Relaxed structures: Pna21 BeSiN2(100) on P42/mnm SnO2(101)

1 cell of BeSiN2(100) on 1 of SnO2(101), with [001] along [010]; the film is strained by +1.7% and −0.1% in the plane and −0.1% along its normal. The learned potential PET-MAD placed the film on the substrate, for up to three pairs of terminations. DFT then relaxed up to 6 Å on each side of the interface, with the rest of the substrate held and the rest of the film rigid, and the same atoms of each slab alone.

The interface (14 Be, 28 N, 28 O, 14 Si and 14 Sn atoms), relaxed in r2SCAN+rVV10:
98
Lattice="4.7519 0 0 0 5.7317 0 0 0 48" pbc="T T F"
O 0.876 0.989 6.703
O 1.494 3.851 6.702
Sn 2.195 2.227 7.575
Sn 0.182 5.092 7.576
O 3.286 0.513 8.274
O 3.84 3.379 8.276
O 1.455 2.027 9.457
O 0.92 4.892 9.458
Sn 2.407 0.357 10.183
Sn 4.72 3.222 10.183
O 3.825 1.568 11.004
O 3.3 4.433 11.002
O 1.452 0.232 12.031
O 0.923 3.098 12.031
Sn 0 1.436 12.843
Sn 2.376 4.302 12.843
O 3.3 2.64 13.655
O 3.828 5.506 13.655
O 0.923 1.306 14.688
O 1.452 4.172 14.688
Sn 2.376 2.51 15.5
Sn 0 5.376 15.5
O 3.3 0.848 16.312
O 3.828 3.714 16.312
O 1.452 2.38 17.345
O 0.923 5.246 17.345
Sn 2.376 0.718 18.157
Sn 0 3.584 18.157
O 3.828 1.922 18.969
O 3.3 4.788 18.969
O 1.473 0.602 20.009
O 0.91 3.454 20.019
Sn 4.719 1.754 20.793
Sn 2.39 4.679 20.82
O 3.261 2.974 21.578
O 3.881 0.088 21.66
O 0.867 1.693 22.639
O 1.444 4.538 22.684
Sn 2.328 2.794 23.362
Sn 0.14 0.042 23.618
O 3.272 1.133 24.136
O 3.752 4.006 24.245
N 1.163 0.677 25.571
N 1.442 3.524 25.59
Be 2.924 0.846 25.667
Si 3.148 3.739 25.786
Si 0.703 2.139 26.387
N 3.71 2.281 26.495
Be 0.718 5.086 26.477
N 3.66 5.16 26.552
N 1.289 2.179 28.07
Be 3.094 2.232 28.137
N 1.321 5.091 28.155
Si 3.082 5.119 28.174
Be 0.719 3.641 28.936
Si 0.71 0.794 28.957
N 3.697 0.794 28.969
N 3.663 3.685 28.973
N 1.286 0.811 30.603
Be 3.096 0.79 30.616
N 1.326 3.637 30.633
Si 3.088 3.656 30.606
Si 0.712 2.225 31.446
N 3.701 2.244 31.419
Be 0.721 5.091 31.436
N 3.663 5.07 31.45
N 1.287 2.204 33.085
Be 3.097 2.225 33.098
N 1.325 5.109 33.115
Si 3.087 5.09 33.089
Si 0.712 0.79 33.929
N 3.702 0.771 33.902
Be 0.72 3.655 33.919
N 3.662 3.676 33.932
N 1.286 0.811 35.569
Be 3.096 0.79 35.582
N 1.326 3.637 35.6
Si 3.088 3.656 35.572
Si 0.712 2.225 36.412
N 3.701 2.244 36.385
Be 0.721 5.091 36.402
N 3.663 5.07 36.416
N 1.292 2.214 38.06
Be 3.112 2.231 38.073
N 1.338 5.099 38.085
Si 3.109 5.09 38.061
N 3.723 0.79 38.816
Be 0.674 3.672 38.779
Si 0.706 0.78 38.854
N 3.657 3.668 38.899
N 1.32 0.809 40.538
Si 3.145 3.746 40.631
Be 3.12 0.76 40.683
N 1.374 3.683 40.692
Si 0.602 2.244 41.091
Be 0.551 5.107 41.106
N 3.727 2.25 41.289
N 3.748 5.131 41.312

The strained slab of Pna21 BeSiN2(100) alone (14 Be, 28 N and 14 Si atoms), relaxed in r2SCAN+rVV10:
56
Lattice="4.7519 0 0 0 5.7317 0 0 0 28.8" pbc="T T F"
N 1.371 0.75 6.588
N 1.35 3.631 6.614
Be 2.927 0.768 6.786
Si 2.975 3.636 6.806
N 3.739 2.199 7.235
Be 0.749 5.117 7.235
Si 0.763 2.135 7.265
N 3.693 5.069 7.362
N 1.272 2.21 9.004
Si 3.073 5.092 9.048
Be 3.048 2.208 9.092
N 1.333 5.088 9.084
Si 0.724 0.79 9.84
N 3.701 0.778 9.819
Be 0.726 3.644 9.831
N 3.659 3.663 9.849
N 1.278 0.807 11.493
Be 3.088 0.785 11.507
N 1.318 3.633 11.524
Si 3.081 3.652 11.497
Si 0.704 2.221 12.337
N 3.694 2.239 12.31
Be 0.713 5.087 12.327
N 3.655 5.066 12.341
N 1.279 2.199 13.976
Be 3.089 2.221 13.989
N 1.317 5.104 14.006
Si 3.08 5.086 13.98
Si 0.704 0.785 14.819
N 3.694 0.767 14.793
Be 0.712 3.651 14.81
N 3.654 3.672 14.823
N 1.278 0.807 16.46
Be 3.088 0.785 16.473
N 1.318 3.633 16.49
Si 3.081 3.652 16.463
Si 0.704 2.221 17.303
N 3.694 2.239 17.276
Be 0.713 5.087 17.293
N 3.655 5.066 17.307
N 1.284 2.209 18.951
Be 3.104 2.226 18.964
N 1.33 5.095 18.976
Si 3.101 5.085 18.951
Si 0.698 0.776 19.744
N 3.715 0.786 19.707
Be 0.666 3.668 19.67
N 3.649 3.664 19.789
N 1.312 0.804 21.429
Si 3.137 3.742 21.522
Be 3.112 0.756 21.574
N 1.366 3.678 21.583
Si 0.594 2.24 21.982
Be 0.543 5.103 21.997
N 3.72 2.245 22.18
N 3.741 5.127 22.203
